Computed properties of KGaSiS4 (C2)

KGaSiS4 was derived from KGaSnS4 (I-4; itself a constructed crystal) by replacing Sn by Si, then rearranging the Ga and Si atoms into a pattern of space group C2.

We optimised the atoms and lattice with plane-wave HSE06 in VASP, keeping the symmetry. For comparison we relaxed it with r2SCAN (VASP) and the machine-learned potential SevenNet-l3i5.

Computing times, on virtual CPUs of a shared Intel Xeon server
Method | k-points | One run
HSE06 (VASP) | 3×3×3 | 50 min on 16 CPUs
r2SCAN (VASP) | 3×3×3 | 5 min on 4 CPUs
rSCAN (VASP) | 3×3×3 | 16 min on 2 CPUs
LMBJ (VASP) | 3×3×3 | 12 min on 2 CPUs
HSE12s (VASP) | 2×2×2 | 4.5 min on 16 CPUs
SevenNet-l3i5 | n/a | under 1 s on 1 CPU
One run is the wall time to compute the 21-atom cell from scratch, at fixed geometry with those k-points, plus any analysis of its bands, orbitals and charges, which differs between methods. Semilocal runs correct the energies, forces and stresses of HSE06 (VASP) for a coarse k-mesh, and a single run's time leaves them out.

The formation energy's elemental references include the S8 molecule. The HSE06 k-mesh is coarse, which can put its gap about 0.05 eV off.

data_KGaSiS4
_symmetry_space_group_name_H-M 'C2'
_symmetry_Int_Tables_number 5
_cell_length_a 9.226
_cell_length_b 25.688
_cell_length_c 6.496
_cell_angle_alpha 90
_cell_angle_beta 134.7
_cell_angle_gamma 90
loop_
_atom_site_label
_atom_site_fract_x
_atom_site_fract_y
_atom_site_fract_z
S1 0.2495 0.2164 0.0894
S2 0.2247 0.5404 0.0653
S3 0.2489 0.8845 0.0947
S4 0.1566 0.4534 0.3939
S5 0.3426 0.2879 0.5908
S6 0.165 0.1167 0.3956
K1 0 0.0046 0
K2 0 0.3327 0
K3 0 0.6628 0
Ga1 0 0.0829 0.5
Si1 0 0.4186 0.5
Si2 0 0.7504 0.5
Ga2 0 0.1667 0
Si3 0 0.4988 0
Ga3 0 0.834 0

Band gap (eV): HSE06 gives 4.15, r2SCAN gives 3.41
Formation energy (eV/atom): HSE06 gives −0.919, r2SCAN gives −0.987, SevenNet-l3i5 gives −0.852
Volume per atom (Å³): HSE06 gives 26.06, r2SCAN gives 25.72, SevenNet-l3i5 gives 26.83
Bulk modulus (GPa): SevenNet-l3i5 gives 24

In HSE06 the gap is nearly direct in this ordered cell; the conduction edge is mainly S p, S s and Si s.

At 0 K, SevenNet-l3i5 finds no imaginary vibration at the zone centre. In HSE06 another ordering, of space group I-4, lies 29 meV/atom lower.